Relaxed surfaces of RbCsZn8Sb2Te6O32 (P2)

Miller indices refer to the conventional cell with roughly a = 10.2 Å, b = 6.3 Å, c = 10.2 Å, beta = 90.2°. A slab's termination, or an adsorbate's site, needn't be the most stable one. Unless it was free, the lattice is the bulk crystal's, which may come from another functional.

A (010) slab (2 Cs, 64 O, 2 Rb, 4 Sb, 12 Te and 16 Zn atoms), relaxed in r2SCAN with the first 50 atoms held:
100
Lattice="10.2748 0 0 -0.107 10.2973 0 0 0 29.9789" pbc="T T F"
O 3.432 0.396 12.618
O 3.542 3.034 12.585
O 7.128 3.507 12.573
O 9.79 3.478 12.598
O 0.378 6.82 12.598
O 3.04 6.79 12.573
O 6.626 7.263 12.585
O 6.736 9.902 12.618
Te 6.856 1.546 12.762
Sb 1.514 3.415 12.771
Sb 8.654 6.882 12.771
Te 3.312 8.751 12.762
O 8.129 1.555 14.146
O 5.542 1.659 14.105
O 4.626 8.639 14.105
O 2.039 8.742 14.146
O 1.533 2.117 14.202
O 1.676 4.745 14.157
O 8.492 5.552 14.157
O 8.635 8.18 14.202
Zn 3.514 1.641 14.35
Zn 8.648 3.601 14.356
Cs 5.084 5.149 14.425
Zn 1.52 6.696 14.356
Zn 6.654 8.657 14.35
Rb 0 0 15.554
Zn 6.725 1.558 15.769
Zn 1.548 3.519 15.757
Zn 8.62 6.778 15.757
Zn 3.443 8.739 15.769
O 3.441 0.43 16.017
O 3.637 3.012 15.98
O 9.808 3.417 16.023
O 7.219 3.554 15.982
O 2.949 6.743 15.982
O 0.36 6.881 16.023
O 6.531 7.285 15.98
O 6.726 9.867 16.017
Te 3.554 1.75 17.36
Te 8.5 3.601 17.359
Te 1.668 6.697 17.359
Te 6.614 8.547 17.36
O 5.522 1.624 17.51
O 8.189 1.612 17.539
O 1.616 2.06 17.479
O 1.663 4.771 17.472
O 8.505 5.526 17.472
O 8.552 8.237 17.479
O 1.979 8.686 17.539
O 4.645 8.673 17.51
Cs 5.084 5.149 8.809
O 3.47 0.428 9.725
O 3.364 3.035 9.717
O 7.227 3.34 9.707
O 9.843 3.458 9.725
O 0.325 6.839 9.725
O 2.941 6.958 9.707
O 6.804 7.263 9.717
O 6.698 9.869 9.725
Zn 6.883 1.437 9.769
Zn 1.441 3.381 9.79
Zn 8.727 6.916 9.79
Zn 3.285 8.86 9.769
Te 3.514 1.721 11.082
Te 8.544 3.555 11.068
Te 1.624 6.742 11.068
Te 6.654 8.576 11.082
O 5.482 1.652 11.249
O 1.696 4.821 11.214
O 8.472 5.476 11.214
O 4.686 8.645 11.249
O 8.237 1.565 11.339
O 1.565 1.996 11.304
O 8.603 8.301 11.304
O 1.931 8.732 11.339
O 3.594 3.09 18.761
O 9.837 3.44 18.816
O 7.086 3.552 18.764
O 3.082 6.745 18.764
O 0.331 6.857 18.816
O 6.574 7.207 18.761
O 3.402 0.348 18.857
O 6.766 9.95 18.857
Te 6.797 1.596 19.066
Sb 1.572 3.488 19.101
Sb 8.596 6.809 19.101
Te 3.371 8.701 19.066
Rb 0 0 19.596
O 5.493 1.636 20.388
O 8.133 1.749 20.382
Zn 3.614 1.765 20.388
O 1.747 2.091 20.425
Zn 8.508 3.652 20.39
Zn 1.66 6.645 20.39
O 8.421 8.206 20.425
O 2.035 8.548 20.382
Zn 6.554 8.532 20.388
O 4.675 8.661 20.388
O 1.629 4.809 20.465
O 8.539 5.488 20.465
